Relaxed structures: P42/mnm MoO2(101) on P63/mmc Ru(10-11)

2 cells of MoO2(101) on 4 of Ru(10-11), with [10-1] along [1-210]; the film is strained by −0.9% and −3.7% in the plane and +2.1% along its normal. The learned potential PET-MAD placed the film on the substrate, for up to three pairs of terminations. DFT then relaxed up to 6 Å on each side of the interface, with the rest of the substrate held and the rest of the film rigid, and the same atoms of each slab alone.

The interface (20 Mo, 40 O and 48 Ru atoms), relaxed in r2SCAN+rVV10:
108
Lattice="-5.3983 0 0 0 -9.7305 0 0 0 38.4" pbc="T T F"
Ru -2.7 -5.038 7.681
Ru -0.001 -5.038 7.681
Ru -4.05 -0.173 7.681
Ru -1.351 -0.173 7.681
Ru -4.049 -7.259 7.965
Ru -1.35 -7.259 7.965
Ru -2.699 -2.393 7.965
Ru 0 -2.393 7.965
Ru -2.701 -8.813 9.636
Ru -0.002 -8.813 9.636
Ru -4.051 -3.947 9.636
Ru -1.352 -3.947 9.636
Ru -2.7 -6.187 9.941
Ru 0 -6.187 9.941
Ru -4.049 -1.321 9.941
Ru -1.35 -1.321 9.941
Ru -4.049 -7.674 11.69
Ru -1.35 -7.674 11.69
Ru -2.7 -2.808 11.69
Ru -0.001 -2.808 11.69
Ru -4.049 -5.054 12.027
Ru -1.35 -5.054 12.027
Ru -2.7 -0.189 12.027
Ru 0 -0.189 12.027
Ru -5.393 -6.546 13.728
Ru -2.697 -6.536 13.712
Ru -4.053 -1.676 13.722
Ru -1.352 -1.672 13.716
Ru -4.037 -8.773 14.066
Ru -1.339 -8.781 14.054
Ru -2.71 -3.908 14.057
Ru -0.009 -3.911 14.071
Ru -4.044 -5.389 15.796
Ru -1.363 -5.358 15.778
Ru -5.396 -0.511 15.796
Ru -2.686 -0.49 15.767
Ru -2.65 -7.651 16.1
Ru -5.37 -7.62 16.148
Ru -4.072 -2.76 16.128
Ru -1.405 -2.775 16.119
Ru -3.976 -9.172 17.798
Ru -1.315 -9.133 17.805
Ru -2.743 -4.324 17.805
Ru -0.046 -4.301 17.8
Ru -4.029 -6.582 18.113
Ru -1.311 -6.515 18.149
Ru -2.731 -1.691 18.149
Ru -0.034 -1.693 18.112
O -3.538 -9.077 19.837
O -0.854 -8.987 19.8
O -3.232 -4.348 19.81
O -0.534 -3.929 19.817
Mo -2.223 -7.661 20.134
Mo -2.085 -2.792 20.139
Mo -4.857 -5.482 20.189
Mo -4.857 -0.665 20.2
O -1.091 -6.309 21.123
O -3.759 -2.014 21.122
O -3.794 -6.839 21.153
O -1.057 -1.452 21.165
O -4.883 -9.296 22.212
O -2.175 -8.714 22.212
O -4.845 -4.456 22.212
O -2.159 -3.85 22.23
Mo -3.837 -7.847 22.931
Mo -1.136 -5.305 22.916
Mo -3.827 -2.986 22.928
Mo -1.141 -0.429 22.934
O -5.382 -6.776 23.535
O -2.677 -6.379 23.535
O -5.376 -1.908 23.535
O -2.682 -1.513 23.532
O -0.679 -9.207 24.61
O -3.378 -8.812 24.604
O -0.672 -4.35 24.605
O -3.373 -3.942 24.609
Mo -4.94 -7.791 25.186
Mo -2.24 -5.359 25.184
Mo -4.94 -2.926 25.186
Mo -2.24 -0.493 25.184
O -1.196 -6.875 25.953
O -3.893 -6.286 25.956
O -1.196 -2.01 25.953
O -3.893 -1.421 25.956
O -2.243 -9.318 26.98
O -4.942 -8.708 26.977
O -2.243 -4.452 26.98
O -4.942 -3.843 26.977
Mo -1.216 -7.858 27.764
Mo -3.916 -5.302 27.766
Mo -1.216 -2.993 27.764
Mo -3.916 -0.437 27.766
O -2.805 -6.797 28.327
O -0.104 -6.364 28.323
O -2.805 -1.932 28.327
O -0.104 -1.498 28.323
O -3.513 -9.21 29.518
O -0.815 -8.816 29.516
O -3.513 -4.344 29.518
O -0.815 -3.951 29.516
Mo -2.358 -7.653 29.97
Mo -5.059 -5.508 29.968
Mo -2.358 -2.788 29.97
Mo -5.059 -0.643 29.968
O -3.95 -6.769 30.73
O -1.25 -6.389 30.733
O -3.95 -1.904 30.73
O -1.25 -1.524 30.733

The strained slab of P42/mnm MoO2(101) alone (20 Mo and 40 O atoms), relaxed in r2SCAN+rVV10:
60
Lattice="-5.3983 0 0 0 -9.7305 0 0 0 24" pbc="T T F"
O -3.341 -9.118 6.594
O -0.642 -8.888 6.59
O -3.341 -4.252 6.594
O -0.642 -4.022 6.59
Mo -2.043 -7.828 7.125
Mo -4.743 -5.312 7.125
Mo -2.043 -2.963 7.125
Mo -4.743 -0.447 7.125
O -3.89 -6.859 7.84
O -1.191 -6.281 7.841
O -3.89 -1.993 7.84
O -1.191 -1.415 7.841
O -4.874 -9.313 8.896
O -2.175 -8.692 8.897
O -4.874 -4.447 8.896
O -2.175 -3.826 8.897
Mo -3.851 -7.803 9.675
Mo -1.152 -5.336 9.674
Mo -3.851 -2.937 9.675
Mo -1.152 -0.471 9.674
O -0.033 -6.79 10.247
O -2.732 -6.35 10.246
O -0.033 -1.924 10.247
O -2.732 -1.484 10.246
O -0.673 -9.218 11.328
O -3.373 -8.788 11.328
O -0.673 -4.352 11.328
O -3.373 -3.923 11.328
Mo -4.954 -7.785 11.91
Mo -2.254 -5.352 11.908
Mo -4.954 -2.92 11.91
Mo -2.254 -0.487 11.908
O -1.21 -6.868 12.677
O -3.907 -6.28 12.68
O -1.21 -2.003 12.677
O -3.907 -1.415 12.68
O -2.257 -9.311 13.703
O -4.957 -8.702 13.701
O -2.257 -4.446 13.703
O -4.957 -3.837 13.701
Mo -1.23 -7.852 14.488
Mo -3.93 -5.296 14.49
Mo -1.23 -2.986 14.488
Mo -3.93 -0.43 14.49
O -0.119 -6.357 15.047
O -0.119 -1.492 15.047
O -2.819 -6.791 15.051
O -2.819 -1.925 15.051
O -3.527 -9.203 16.242
O -0.829 -8.81 16.24
O -3.527 -4.338 16.242
O -0.829 -3.945 16.24
Mo -2.373 -7.647 16.694
Mo -5.073 -5.502 16.691
Mo -2.373 -2.781 16.694
Mo -5.073 -0.637 16.691
O -3.964 -6.763 17.454
O -1.265 -6.383 17.457
O -3.964 -1.898 17.454
O -1.265 -1.518 17.457
